Relaxed structures: amorphous Si55Ca18Mg18Al9 oxynitride with 52% N

A learned potential made each cell by melting and quenching, and DFT then relaxed it at 0 K.

A cell of the glass, with its volume free (Al4Ca8Mg8N30O27Si25), relaxed in r2SCAN+rVV10:
102
Lattice="10.8245 0 0 0 10.8245 0 0 0 10.8245" pbc="T T T"
O 8.572 2.351 0.293
N 1.65 9.954 0.333
Mg 6.674 2.844 0.606
Mg 3.305 4.44 0.82
N 4.91 5.878 0.836
Si 4.355 7.506 0.95
Si 9.14 3.711 0.986
O 5.772 8.403 1.032
N 0.531 6.541 1.116
O 8.545 10.09 1.157
N 4.904 1.552 1.277
Si 0.59 2.049 1.432
Ca 7.149 6.381 1.512
O 7.791 4.173 1.832
N 2.208 2.678 1.879
N 10.567 3.488 1.899
Al 1.366 10.187 2.095
N 10.775 0.679 2.243
Si 3.545 1.682 2.316
N 3.449 7.975 2.3
Si 9.594 10.169 2.403
Si 0.003 7.289 2.53
N 0.005 8.956 2.476
O 2.671 5.245 2.553
Ca 5.002 9.782 2.696
Al 1.314 4.061 2.841
N 2.822 0.185 3.066
Si 2.856 6.732 3.211
O 6.478 6.844 3.543
N 9.758 6.523 3.642
O 8.82 10.161 3.847
O 4 2.189 3.864
Ca 8.581 4.293 3.949
O 1.34 7.122 3.861
O 0.812 4.636 4.369
Si 2.772 1.209 4.522
O 3.735 6.809 4.595
Si 5.354 7.244 4.615
O 6.469 3.785 4.657
Si 0.207 6.063 4.748
Ca 10.19 1.014 4.777
Ca 8.236 7.975 4.774
O 1.425 1.966 4.91
N 5.53 8.936 4.862
Ca 2.774 9.167 5.557
Ca 5.529 1.987 5.706
O 9.647 3.499 5.797
O 7.905 5.565 5.77
O 3.359 0.595 5.894
Si 6.434 4.778 5.93
O 5.584 6.244 5.942
O 0.616 10.5 6.181
N 10.746 6.252 6.406
O 8.688 1.238 6.527
Si 5.727 9.373 6.503
Al 9.247 5.156 6.841
Mg 1.574 1.408 6.947
O 7.15 8.561 7.03
N 6.069 0.105 7.053
Si 9.354 2.588 7.164
N 5.706 3.867 7.154
O 4.407 8.677 7.191
Mg 4.215 6.609 7.321
N 1.66 8.314 7.343
Mg 8.331 10.354 7.374
Si 1.1 6.766 7.624
Si 0.619 9.606 7.555
N 2.456 5.752 7.735
N 8.589 3.812 8.02
N 10.676 2.129 8.08
N 9.894 9.208 8.159
O 2.241 2.929 8.274
N 8.592 6.342 8.282
Al 7.101 7.416 8.419
O 1.464 10.746 8.54
Si 6.201 0.424 8.703
Si 5.603 3.569 8.771
Si 2.609 4.483 8.766
Si 9.525 7.733 8.933
N 5.474 6.941 8.953
Mg 4.267 8.747 9.146
O 7.712 0.036 9.173
Si 0.805 2.838 9.241
Si 8.301 4.867 9.248
N 0.218 6.914 9.284
N 5.712 1.971 9.389
N 4.165 4.357 9.53
N 6.672 4.55 9.86
O 8.137 8.102 9.864
N 5.286 10.352 9.887
O 3.154 1.196 10.038
N 1.272 4.42 9.967
Si 5.284 5.656 10.021
Si 1.767 0.356 10.107
Ca 9.544 0.501 10.232
Si 4.678 1.018 10.475
N 0.718 1.707 10.547
Si 0.143 5.661 10.534
O 3.371 7.73 10.48
N 9.377 4.958 10.616
Mg 1.492 8.029 10.78
Mg 7.083 9.518 10.781

A cell of the glass, with its volume free (Al4Ca8Mg8N28O26Si23), relaxed in r2SCAN+rVV10:
97
Lattice="10.5409 0 0 0 10.5409 0 0 0 10.5409" pbc="T T T"
Si 1.057 3.564 0.029
N 7.799 9.422 0.119
Ca 1.355 10.527 0.152
Ca 0.285 6.766 0.436
Mg 4.995 9.261 0.53
N 0.778 2.156 0.852
O 1.445 4.769 1.123
O 5.835 7.585 1.074
Mg 4.121 1.544 1.225
O 8.558 2.377 1.179
Mg 3.421 4.745 1.23
O 3.422 10.21 1.212
O 9.829 0.153 1.385
Si 8.681 9.561 1.525
O 5.907 0.825 1.82
Si 9.956 1.776 1.776
O 9.71 8.315 2.11
Ca 6.863 3.221 2.24
O 1.631 7.538 2.417
Al 5.782 6.853 2.607
N 4.017 6.055 2.677
N 4.219 3.321 2.856
O 7.773 9.831 2.877
Si 0.499 8.536 3.065
O 1.171 9.984 3.119
Mg 3.218 9.98 3.066
Si 6.563 0.372 3.262
N 6.422 5.222 3.391
N 10.243 1.89 3.511
Si 2.887 7.028 3.482
Si 4.758 4.791 3.592
O 2.838 1.203 3.732
Ca 0.368 4.245 3.772
O 7.266 1.684 3.863
O 6.331 7.854 3.935
O 8.563 3.844 4.098
N 3.691 8.365 4.058
Al 1.103 0.917 4.15
Si 3.522 2.588 4.28
N 5.541 10.313 4.527
O 0.112 8.151 4.583
Al 8.784 2.058 4.699
Si 7.554 4.991 4.699
N 1.917 6.244 4.685
Si 5.17 8.621 4.789
Ca 8.353 8.573 4.932
N 2.217 3.396 5.052
N 4.383 4.957 5.253
N 4.848 2.328 5.401
N 8.433 6.277 5.37
O 8.833 0.172 5.568
Si 2.685 4.962 5.594
Si 1.172 7.465 5.762
O 1.264 0.585 5.884
Si 5.242 0.776 5.98
O 0.023 4.466 6.023
N 6.781 4.322 6.183
Si 5.156 3.773 6.268
O 5.54 8.199 6.367
Si 9.674 5.756 6.465
N 2.18 8.537 6.519
N 8.734 2.386 6.698
Si 2.291 10.181 6.802
N 3.91 0.232 6.877
Si 8.226 0.764 6.964
Ca 0.897 2.586 7.024
N 0.168 6.935 7.008
N 6.54 0.491 7.1
O 2.673 5.438 7.113
Mg 7.122 6.587 7.174
Si 7.901 3.715 7.357
N 8.748 5.179 7.795
Al 6.122 9.287 7.753
N 4.794 3.68 7.923
Ca 3.788 7.227 8.11
N 7.667 8.333 8.164
Mg 1.024 8.362 8.336
Mg 1.337 5.413 8.415
O 8.812 0.258 8.457
N 2.062 10.334 8.519
Si 3.802 0.089 8.678
O 5.948 6.063 8.792
N 7.371 3.648 9.101
Si 5.756 4.463 9.145
N 4.842 9.3 9.062
N 2.115 3.512 9.212
Si 8.681 9.25 9.172
Si 3.786 3.067 9.25
O 1.879 6.965 9.449
Si 8.715 4.811 9.468
O 10.175 8.766 9.62
N 4.192 1.457 9.65
O 10.275 4.317 9.754
Ca 7.074 1.285 10.044
Mg 6.988 7.348 10.075
N 4.758 4.01 10.449
O 8.442 6.004 10.502

A cell of the glass, with its volume free (Al4Ca8Mg8N30O27Si25), relaxed in r2SCAN+rVV10:
102
Lattice="10.6629 0 0 0 10.6629 0 0 0 10.6629" pbc="T T T"
N 5.004 4.542 0.046
N 9.652 10.135 0.064
Si 4.008 3.173 0.27
N 8.789 6.5 0.277
N 7.061 0.854 0.39
Si 7.508 7.717 0.468
Si 0.092 0.647 0.737
Si 5.447 0.501 0.882
N 6.027 7.045 0.951
Ca 2.193 9.133 0.995
N 9.999 2.132 1.106
Si 4.921 5.841 1.083
N 4.695 1.989 1.325
N 2.594 3.316 1.286
Al 2.045 5.058 1.264
N 0.222 4.829 1.576
Al 9.752 9.086 1.604
Si 9.861 6.223 1.662
O 0.163 7.637 1.695
O 8.097 8.543 1.837
N 3.493 5.935 2.004
Mg 7.916 1.827 2.14
O 0.325 10.243 2.052
Si 10.028 3.426 2.242
O 5.392 10.368 2.296
Si 3.283 2.155 2.367
O 2.617 0.71 2.694
N 8.415 3.824 2.687
Ca 6.097 8.448 2.809
O 3.41 8.455 2.794
N 9.324 6.343 3.268
Si 3.496 6.924 3.358
O 8.541 0.771 3.556
Mg 3.889 10.216 3.567
O 0.085 2.811 3.687
Ca 0.644 0.56 3.919
O 3.559 2.695 3.906
O 5 6.727 3.931
Si 8.454 5.012 4.002
Mg 0.436 7.001 3.998
O 1.086 8.969 4.525
N 2.455 6.687 4.717
Mg 8.508 7.689 4.709
N 7.297 5.959 4.873
Si 8.555 0.436 5.107
O 4.815 0.594 5.092
O 9.269 9.596 5.106
Si 4.478 2.286 5.19
Si 5.982 6.881 5.217
N 6.515 8.539 5.227
Si 10.177 3.007 5.255
O 5.705 3.234 5.283
Si 2.369 8.295 5.31
O 3.703 9.165 5.346
N 9.158 4.28 5.431
O 10.155 7.278 5.749
O 1.739 0.71 5.83
Si 5.942 9.988 5.919
N 9.693 1.461 5.979
O 0.976 3.383 6.04
Al 10.615 8.934 6.049
N 7.2 0.415 6.057
Mg 3.473 0.074 6.541
Ca 6.964 4.293 6.635
Mg 3.45 5.71 6.553
O 5.29 6.535 6.634
Si 1.74 2.075 6.682
N 3.486 2.277 6.712
O 1.722 8.472 6.813
Ca 10.581 5.53 7.026
N 5.472 9.952 7.633
Si 9.946 0.852 7.651
N 10.55 9.888 7.699
Al 6.803 0.917 7.764
O 4.324 4.513 7.844
O 1.998 6.057 7.784
Ca 7.067 7.876 7.774
O 0.675 1.836 8.01
Si 4.429 2.916 8.065
N 6.044 2.477 8.195
Si 1.437 9.325 8.245
O 9.244 6.925 8.312
N 2.839 10.3 8.397
N 8.491 0.866 8.65
O 7.12 5.638 8.849
Si 4.327 9.344 8.898
Mg 5.147 5.817 9.003
N 3.974 7.65 9.087
O 9.447 4.372 9.159
Si 2.339 6.889 9.161
N 3.466 2.41 9.444
Si 8.689 5.793 9.354
Mg 9.856 8.484 9.361
N 1.256 8.199 9.48
Si 2.979 0.748 9.773
N 7.557 8.852 9.825
Ca 7.459 3.048 9.925
Ca 0.781 3.217 10.049
Si 8.105 10.514 10.103
O 2.119 5.705 10.29
N 4.364 10.414 10.34
N 1.551 0.71 10.602

A cell of the glass, with its volume free (Al4Ca7Mg8N28O27Si24), relaxed in r2SCAN+rVV10:
98
Lattice="10.5706 0 0 0 10.5706 0 0 0 10.5706" pbc="T T T"
O 7.038 6.952 0.099
Mg 3.122 8.399 0.221
Si 10.131 2.74 0.337
O 7.201 1.088 0.426
O 3.648 3.887 0.529
Si 5.514 7.135 0.686
Si 10.285 8.188 0.693
O 8.892 9.045 0.667
Si 1.138 0.193 0.77
Al 0.792 5.481 0.972
Si 3.815 5.457 0.958
N 10.168 1.102 1.06
Ca 8.067 4.947 1.096
N 1.128 9.08 1.149
Al 3.98 1.575 1.173
N 5.153 8.694 1.199
N 0.182 3.832 1.462
N 2.312 1.069 1.656
N 10.113 6.739 1.653
O 5.304 5.764 1.763
N 2.428 5.787 1.907
Mg 7.516 8.911 2.016
Si 6.952 1.352 2.052
N 5.285 0.84 2.268
N 7.278 2.963 2.569
Si 4.87 9.715 2.562
Si 9.79 0.874 2.764
N 8.19 0.255 2.924
Si 10.487 3.815 3.093
Ca 1.641 7.904 3.066
Si 2.247 0.435 3.272
N 7.845 7.272 3.299
N 3.294 9.651 3.26
O 0.535 0.057 3.443
Si 2.621 4.983 3.44
Si 9.423 6.601 3.374
N 3.717 3.755 3.533
N 9.148 4.811 3.525
N 9.832 2.347 3.728
N 6.077 9.257 3.721
Ca 5.82 4.475 3.818
Si 8.285 3.296 3.932
O 1.146 4.446 3.951
Si 6.654 7.803 4.343
O 2.921 6.273 4.463
N 10.558 7.079 4.497
N 2.474 1.4 4.66
O 5.524 6.659 4.727
Al 7.698 10.239 4.672
Si 3.477 2.766 4.906
Ca 4.539 10.433 5.277
O 6.645 0.795 5.382
Mg 0.409 1.738 5.437
N 7.557 3.427 5.421
Si 4.066 6.857 5.499
Mg 0.094 5.341 5.672
N 4.887 2.615 5.849
O 3.622 8.341 5.84
O 7.173 8.516 5.794
O 9.15 10.411 5.793
O 2.688 3.732 6.042
Si 6.526 2.243 6.101
Ca 1.315 8.037 6.103
N 0.142 3.536 6.69
O 4.153 5.984 6.838
Mg 4.445 4.134 7.177
Si 1.68 3.307 7.262
O 0.557 6.381 7.327
Si 6.639 8.898 7.361
O 5.419 9.919 7.397
Si 9.323 10.115 7.403
O 1.669 1.589 7.488
O 0.311 9.432 7.477
O 6.908 2.138 7.677
Ca 8.75 3.448 7.884
O 6.211 7.499 8.134
N 8.12 9.147 8.215
N 9.517 0.95 8.341
Ca 3.579 0.185 8.366
Mg 4.17 7.209 8.366
O 2.789 3.704 8.48
Si 0.54 1.297 8.702
N 2.74 8.598 8.737
O 8.875 6.053 8.774
Si 10.516 6.383 8.811
Si 1.159 9.044 8.921
O 5.292 3.92 8.976
Al 7.77 7.411 9.075
Mg 6.317 2.091 9.496
N 1.26 0.074 9.628
Si 3.944 3.268 9.598
N 0.033 7.92 9.585
O 0.61 2.613 9.655
O 0.741 5.405 9.82
N 4.295 1.666 9.958
Mg 8.666 0.116 10.151
O 8.729 3.282 10.284
N 4.149 6.605 10.335

A cell of the glass, with its volume free (Al4Ca9Mg8N30O28Si25), relaxed in r2SCAN+rVV10:
104
Lattice="10.7618 0 0 0 10.7618 0 0 0 10.7618" pbc="T T T"
O 6.673 0.209 0.024
N 6.507 6.461 0.089
Si 4.421 3.694 0.21
N 2.909 2.858 0.306
N 9.568 6.239 0.418
O 1.081 8.065 0.544
Mg 8.335 10.158 0.862
Si 10.662 2.095 0.983
O 9.155 1.338 1.09
O 3.816 7.731 1.098
Al 9.054 4.594 1.174
Ca 5.088 9.798 1.217
Mg 1.659 4.57 1.423
Mg 5.07 6.241 1.528
N 1.202 1.006 1.587
Si 2.764 1.857 1.734
Ca 6.874 2.441 1.721
Si 2.317 7.807 1.682
N 10.632 3.616 1.791
N 5.004 4.095 1.779
O 3.987 0.822 1.925
O 10.196 9.823 2.067
O 1.776 6.402 2.372
O 7.079 9.448 2.417
Si 0.926 10.329 2.561
Ca 10.219 7.515 2.732
N 2.131 9.152 2.657
N 8.277 4.077 2.759
N 2.627 3.071 2.979
O 8.068 7.016 2.971
Si 4.156 3.791 3.194
Si 9.852 3.751 3.343
O 5.509 7.389 3.365
Si 7.015 8.15 3.381
O 6.944 1.316 3.685
Ca 8.843 0.143 3.809
O 4.055 5.326 3.815
O 10.01 2.302 4.229
Mg 7.8 5.45 4.177
O 0.885 10.728 4.215
N 10.451 4.992 4.325
O 4.778 2.725 4.404
Ca 1.978 5.98 4.669
Si 5.069 6.342 4.727
N 9.813 8.913 4.678
Ca 3.423 9.259 4.689
Si 5.931 1.612 4.851
Mg 2.535 2.26 4.875
O 7.229 8.549 4.953
Si 0.464 9.507 5.324
O 5.362 0.215 5.527
N 6.238 5.458 5.451
O 1.482 8.259 5.613
N 4.009 7.188 5.686
Si 8.691 8.194 5.713
O 2.734 4.069 5.768
Si 10.078 2.357 5.883
Si 9.892 5.227 5.919
N 8.827 6.518 5.976
O 6.541 2.442 6.148
N 2.994 0.704 6.199
N 8.999 1.124 6.462
N 9.085 3.667 6.503
N 0.88 2.392 6.565
Ca 4.884 4.049 6.724
N 0.432 10.378 6.832
Si 4.392 0.062 6.911
N 0.504 5.305 6.943
Si 7.942 2.41 6.991
Si 1.622 3.996 6.95
Si 1.597 0.85 7.127
Mg 7.192 6.2 7.188
N 8.693 9.057 7.162
O 4.105 9.243 7.245
Si 4.056 7.566 7.342
Mg 1.004 7.306 7.408
Si 9.542 10.51 7.428
O 5.065 0.72 8.195
N 2.795 6.871 8.228
O 5.428 7.11 8.217
N 2.413 3.914 8.434
N 6.446 4.791 8.489
N 7.584 2.196 8.625
O 1.974 0.934 8.723
O 8.318 6.837 8.854
Al 9.034 8.589 8.901
Ca 10.141 4.49 9.041
O 10.74 7.802 9.098
N 9.565 10.456 9.123
Si 2.671 5.494 9.236
Al 6.121 1.184 9.466
Si 6.973 3.575 9.484
Si 5.637 5.968 9.462
Al 1.874 2.534 9.571
Mg 9.108 1.49 9.791
Ca 0.852 10.122 10.033
N 0.113 2.445 10.088
N 4.176 5.235 10.108
N 5.683 2.791 10.277
N 1.291 5.547 10.262
O 8.238 3.869 10.522
Si 0.299 6.87 10.458
Si 8.074 6.932 10.497
O 8.394 8.533 10.615

A cell of the glass, with its volume free (Al4Ca8Mg8N30O27Si25), relaxed in r2SCAN+rVV10:
102
Lattice="10.6283 0 0 0 10.6283 0 0 0 10.6283" pbc="T T T"
Mg 8.129 0.891 0.263
N 0.146 5.338 0.297
O 8.983 9.757 0.29
Mg 9.035 6.204 0.607
Mg 0.313 9.728 0.643
Mg 5.242 7.693 0.759
Si 6.87 3.583 1.101
N 5.358 9.755 1.059
N 7.651 5.015 1.447
Si 4.324 2.179 1.475
Al 1.199 2.287 1.529
N 5.075 3.737 1.457
Al 2.342 7.167 1.473
O 0.717 7.975 1.532
N 2.422 5.296 1.618
N 7.606 2.152 1.777
O 0.459 0.667 1.902
Si 0.732 5.024 1.896
N 2.878 2.676 2.276
Si 3.615 4.308 2.275
N 8.651 7.389 2.276
O 0.278 3.519 2.38
N 5.961 7.092 2.63
Si 5.344 10.338 2.641
O 5.051 1.364 2.656
Si 7.431 6.149 2.682
Si 10.246 7.635 2.768
O 3.302 7.526 2.925
Si 7.595 1.32 3.255
N 0.189 6.029 3.274
Si 0.102 0.207 3.45
N 6.849 10.421 3.501
Si 4.605 6.74 3.559
Mg 7.669 8.614 3.6
O 9.267 1.001 3.732
N 10.535 9.125 3.727
O 4.123 10.108 3.726
N 4.229 5.003 3.752
Mg 3.171 1.326 3.865
Ca 9.197 3.693 3.894
N 7.558 5.413 4.231
O 1.285 0.83 4.38
O 7.157 2.344 4.477
Mg 6.084 4.024 4.665
Ca 2.641 8.823 4.869
Si 0.548 5.777 5.02
Si 3.32 4.412 5.132
O 4.656 7.246 5.119
N 1.666 4.528 5.238
N 8.685 7.871 5.242
N 3.904 2.688 5.367
Si 10.269 8.445 5.412
Ca 5.556 0.594 5.531
Si 8.082 6.317 5.634
N 0.925 7.304 5.626
O 9.935 2.776 6.018
Ca 9.196 0.746 6.054
N 9.655 5.413 6.061
Ca 1.515 2.3 6.348
O 3.675 10.062 6.408
N 4.333 4.908 6.488
N 0.002 9.66 6.496
Si 5.117 6.496 6.565
N 6.776 6.313 6.744
Si 4.328 3.215 6.981
Si 9.608 4.002 7.048
O 7.408 1.086 7.187
O 5.974 9.592 7.219
Si 4.382 9.203 7.577
O 8.158 3.82 7.746
N 4.208 7.473 7.683
O 5.692 2.915 7.765
Ca 0.866 6.876 7.881
O 3.16 2.728 8.006
Si 0.622 9.901 7.995
Si 7.016 10.443 8.132
N 0.735 0.93 8.301
N 0.151 3.829 8.337
O 2.015 8.989 8.296
O 8.269 9.458 8.298
Al 7.298 2.437 8.58
Ca 7.147 5.597 8.899
Si 10.62 2.222 9.124
N 4.202 9.916 9.136
O 2.329 5.325 9.165
O 10.522 8.85 9.178
Al 3.691 6.578 9.26
Mg 2.579 1.34 9.389
N 6.607 0.609 9.538
O 9.056 1.899 9.454
Si 8.93 8.796 9.608
Ca 4.527 3.763 9.722
O 8.455 7.274 9.747
Si 1.016 4.428 9.778
Si 2.805 9.207 9.793
O 5.168 5.994 9.965
O 6.82 3.426 10.071
Si 5.157 0.136 10.314
N 1.169 2.735 10.352
N 4.229 1.539 10.602
N 3.121 7.754 10.565
O 1.978 10.333 10.567
